Relaxed structures from a DFT study of Sn on Si's site next to interstitial O in SiO2 (P3221)

They can include metastable forms, forms that only their symmetry keeps from distorting, and reference structures, such as a clean host or a free molecule. Many lattices were held, and may come from another functional. Learned potentials proposed many of the starting structures, and made any amorphous part.

A supercell with the defect (49 O, 23 Si and 1 Sn atoms, charge -2), relaxed in r2SCAN:
73
Lattice="0 -8.5203 -5.416 0 8.5203 -5.416 9.8384 0 -5.416" pbc="T T T"
Si 8.728 1.91 -14.387
O 6.436 -1.004 -13.478
O 8.906 0.547 -13.399
O 8.622 3.215 -13.351
Si 7.392 0.18 -12.833
Si 9.621 4.274 -12.731
Si 9.791 -4.327 -12.595
O 8.774 5.503 -12.112
O 8.775 -3.248 -11.982
O 6.451 1.109 -11.849
O 8.008 -0.76 -11.531
O 3.219 -0.613 -11.506
O 5.779 3.663 -11.464
Si 8.619 -2.059 -10.889
Si 3.739 -1.995 -10.861
Si 8.686 6.536 -10.883
Si 6.311 2.284 -10.802
O 8.341 -6.06 -10.52
O 5.196 -1.788 -10.21
O 2.909 2.524 -10.218
O 7.697 2.649 -10.069
O 7.696 5.943 -9.757
O 7.657 -2.642 -9.711
O 2.74 -2.474 -9.687
O 5.316 1.795 -9.633
O 0.562 1.947 -9.341
Si 6.209 -2.357 -9.085
Si 6.275 6.298 -9.071
Si 1.295 -2.209 -9.018
Si 8.706 1.919 -9.05
Si 3.864 2.035 -9.009
O 7.011 -7.099 -8.812
O 8.172 0.517 -8.464
O 5.622 -3.717 -8.434
O 3.347 0.617 -8.439
O 5.721 4.965 -8.358
O 0.803 -3.576 -8.34
O 6.335 -1.283 -7.893
O 1.422 -1.062 -7.893
O 9.014 2.972 -7.878
O 3.903 -5.538 -7.764
O 3.934 3.131 -7.822
Si 7.202 -0.056 -7.298
Si 2.41 0.044 -7.261
Si 4.781 -4.327 -7.193
Si 4.83 4.317 -7.167
O 6.218 1.079 -6.802
O 3.772 5.43 -6.628
O 3.807 -3.216 -6.539
O 1.682 1.274 -6.547
O 1.253 -7.448 -6.34
O 0.977 -4.863 -6.056
O 3.312 -0.684 -6.15
O 8.117 -0.598 -6.061
O 0.635 3.647 -6.094
O 5.771 3.892 -5.955
Si 3.767 -2.034 -5.431
Si 1.218 2.313 -5.423
Si 1.359 -6.223 -5.258
Sn 6.382 2.169 -5.172
O 0.235 -1.776 -4.781
O 5.238 -1.814 -4.829
O 0.29 6.78 -4.782
O 4.591 1.612 -4.626
O 0.17 1.531 -4.485
O 2.365 2.834 -4.429
O 2.732 -2.395 -4.24
Si 1.247 -2.238 -3.614
Si 3.493 2.034 -3.59
O 0.812 -3.663 -3.006
O 2.894 0.676 -2.956
O 1.236 -1.178 -2.377
Si 2.141 -0.006 -1.719

A supercell with the defect (49 O, 23 Si and 1 Sn atoms, charge -2), relaxed in HSE06:
73
Lattice="0 -8.5203 -5.416 0 8.5203 -5.416 9.8384 0 -5.416" pbc="T T T"
Si 8.726 1.916 -14.388
O 6.447 -0.985 -13.501
O 8.91 0.558 -13.406
O 8.629 3.226 -13.361
Si 7.399 0.191 -12.847
Si 9.632 4.271 -12.735
Si 9.794 -4.326 -12.594
O 8.79 5.49 -12.099
O 8.788 -3.248 -11.975
O 6.467 1.105 -11.845
O 8.012 -0.766 -11.558
O 3.218 -0.63 -11.517
O 5.775 3.649 -11.472
Si 8.613 -2.054 -10.896
Si 3.732 -2.006 -10.861
Si 8.684 6.528 -10.882
Si 6.307 2.276 -10.804
O 8.331 -6.074 -10.519
O 5.178 -1.788 -10.197
O 2.9 2.526 -10.212
O 7.679 2.653 -10.056
O 7.68 5.942 -9.771
O 7.64 -2.634 -9.731
O 2.725 -2.48 -9.698
O 5.303 1.782 -9.65
O 0.555 1.956 -9.345
Si 6.204 -2.351 -9.086
Si 6.273 6.304 -9.068
Si 1.291 -2.211 -9.016
Si 8.698 1.933 -9.047
Si 3.862 2.038 -9.013
O 7.015 -7.086 -8.802
O 8.173 0.535 -8.455
O 5.626 -3.702 -8.421
O 3.34 0.631 -8.431
O 0.807 -3.574 -8.332
O 5.741 4.981 -8.328
O 6.347 -1.274 -7.904
O 1.431 -1.064 -7.899
O 9.009 2.986 -7.881
O 3.9 -5.521 -7.777
O 3.955 3.139 -7.837
Si 7.212 -0.058 -7.297
Si 2.413 0.039 -7.261
Si 4.783 -4.324 -7.193
Si 4.843 4.312 -7.16
O 6.224 1.06 -6.78
O 3.781 5.414 -6.616
O 3.811 -3.222 -6.529
O 1.676 1.249 -6.531
O 1.26 -7.46 -6.325
O 3.324 -0.693 -6.164
O 0.976 -4.877 -6.064
O 8.13 -0.611 -6.073
O 0.653 3.632 -6.115
O 5.77 3.865 -5.951
Si 3.76 -2.038 -5.431
Si 1.218 2.304 -5.425
Si 1.357 -6.228 -5.256
Sn 6.385 2.155 -5.167
O 0.215 -1.766 -4.771
O 5.219 -1.825 -4.81
O 0.275 6.775 -4.765
O 4.606 1.611 -4.605
O 0.157 1.55 -4.486
O 2.37 2.818 -4.439
O 2.71 -2.385 -4.256
Si 1.236 -2.227 -3.617
Si 3.496 2.036 -3.588
O 0.813 -3.649 -3.005
O 2.897 0.689 -2.941
O 1.238 -1.167 -2.386
Si 2.144 -0.007 -1.717

A supercell with the defect (49 O, 23 Si and 1 Sn atoms, charge -2), relaxed in PBEsol:
73
Lattice="0 -8.5203 -5.416 0 8.5203 -5.416 9.8384 0 -5.416" pbc="T T T"
Si 8.736 1.898 -14.375
O 6.442 -1.035 -13.457
O 8.928 0.541 -13.362
O 8.601 3.205 -13.328
Si 7.386 0.181 -12.832
Si 9.614 4.277 -12.732
Si 9.767 -4.319 -12.598
O 8.765 5.529 -12.14
O 8.759 -3.207 -12.008
O 6.394 1.117 -11.885
O 7.98 -0.719 -11.485
O 3.218 -0.583 -11.498
O 5.782 3.69 -11.441
Si 3.74 -1.983 -10.868
Si 8.617 -2.035 -10.883
Si 8.685 6.543 -10.885
Si 6.307 2.283 -10.81
O 8.355 -6.034 -10.512
O 5.21 -1.773 -10.226
O 2.914 2.535 -10.236
O 7.724 2.625 -10.108
O 7.715 5.911 -9.752
O 7.674 -2.654 -9.695
O 2.751 -2.481 -9.683
O 5.327 1.795 -9.616
O 0.574 1.942 -9.325
Si 6.211 -2.358 -9.087
Si 6.285 6.273 -9.067
Si 1.293 -2.219 -9.021
Si 8.716 1.913 -9.047
Si 3.856 2.031 -9.011
O 7.036 -7.143 -8.832
O 8.198 0.488 -8.477
O 3.335 0.597 -8.46
O 5.619 -3.728 -8.444
O 0.79 -3.607 -8.373
O 5.731 4.924 -8.363
O 6.319 -1.281 -7.882
O 1.407 -1.088 -7.868
O 8.956 2.976 -7.854
O 3.906 3.119 -7.803
O 3.913 -5.565 -7.748
Si 2.398 0.042 -7.261
Si 7.202 -0.048 -7.303
Si 4.778 -4.327 -7.19
Si 4.818 4.31 -7.16
O 6.222 1.12 -6.841
O 3.759 5.452 -6.656
O 3.783 -3.211 -6.555
O 1.662 1.288 -6.565
O 1.223 -7.435 -6.353
O 0.968 -4.838 -6.052
O 3.317 -0.662 -6.135
O 0.636 3.68 -6.074
O 8.098 -0.576 -6.034
O 5.738 3.902 -5.913
Si 3.769 -2.032 -5.43
Si 1.243 2.338 -5.42
Si 1.35 -6.212 -5.261
Sn 6.398 2.17 -5.181
O 0.249 -1.755 -4.792
O 5.254 -1.825 -4.838
O 0.3 6.801 -4.794
O 4.635 1.537 -4.607
O 2.441 2.867 -4.476
O 0.228 1.554 -4.433
O 2.745 -2.4 -4.224
Si 1.247 -2.242 -3.613
Si 3.519 2.018 -3.6
O 0.81 -3.685 -3.029
O 2.861 0.669 -2.985
O 1.219 -1.196 -2.355
Si 2.125 -0.001 -1.721

A supercell with the defect (49 O, 23 Si and 1 Sn atoms, charge -2), relaxed in RPBE:
73
Lattice="0 -8.5203 -5.416 0 8.5203 -5.416 9.8384 0 -5.416" pbc="T T T"
Si 8.728 1.886 -14.365
O 6.412 -1.059 -13.424
O 8.914 0.514 -13.357
O 8.598 3.188 -13.299
Si 7.364 0.171 -12.817
Si 9.611 4.277 -12.722
Si 9.757 -4.312 -12.609
O 8.75 -3.182 -12.032
O 6.343 1.109 -11.887
O 3.227 -0.547 -11.482
O 7.968 -0.701 -11.442
O 5.797 3.709 -11.442
Si 3.754 -1.961 -10.871
Si 8.625 -2.028 -10.877
Si 8.693 6.551 -10.877
Si 6.302 2.285 -10.811
O 8.356 -6.006 -10.499
O 5.234 -1.752 -10.239
O 2.912 2.538 -10.247
O 7.741 2.608 -10.135
O 7.695 -2.67 -9.682
O 2.777 -2.477 -9.674
O 7.738 5.913 -9.725
O 5.331 1.815 -9.597
O 0.575 1.917 -9.326
Si 6.22 -2.362 -9.091
Si 6.286 6.264 -9.066
Si 1.307 -2.222 -9.023
Si 8.721 1.906 -9.049
Si 3.846 2.033 -9.008
O 7.024 -7.156 -8.835
O 5.615 -3.743 -8.467
O 8.214 0.468 -8.482
O 3.338 0.584 -8.463
O 0.794 -3.623 -8.394
O 5.718 4.896 -8.397
O 6.313 -1.294 -7.87
O 8.924 2.983 -7.852
O 1.402 -1.101 -7.85
O 3.862 3.123 -7.792
O 3.921 -5.588 -7.734
Si 7.203 -0.051 -7.304
Si 2.395 0.042 -7.254
Si 4.78 -4.329 -7.196
Si 4.795 4.32 -7.175
O 6.223 1.131 -6.869
O 8.751 -2.986 -6.723
O 3.748 5.486 -6.679
O 3.775 -3.207 -6.571
O 1.654 1.299 -6.57
O 1.201 -7.426 -6.377
O 0.959 -4.823 -6.05
O 3.313 -0.652 -6.116
O 0.645 3.704 -6.055
O 8.098 -0.561 -6.018
O 5.722 3.929 -5.923
Si 3.778 -2.033 -5.431
Si 1.257 2.352 -5.413
Si 1.341 -6.211 -5.267
Sn 6.393 2.185 -5.192
O 5.276 -1.816 -4.857
O 0.273 -1.749 -4.804
O 0.322 6.814 -4.804
O 4.632 1.511 -4.62
O 2.467 2.887 -4.48
O 0.256 1.557 -4.411
O 2.769 -2.422 -4.21
Si 1.26 -2.253 -3.611
Si 3.528 2.007 -3.602
O 0.807 -3.701 -3.035
O 2.86 0.65 -3.003
O 1.22 -1.212 -2.342
Si 2.123 0.001 -1.723
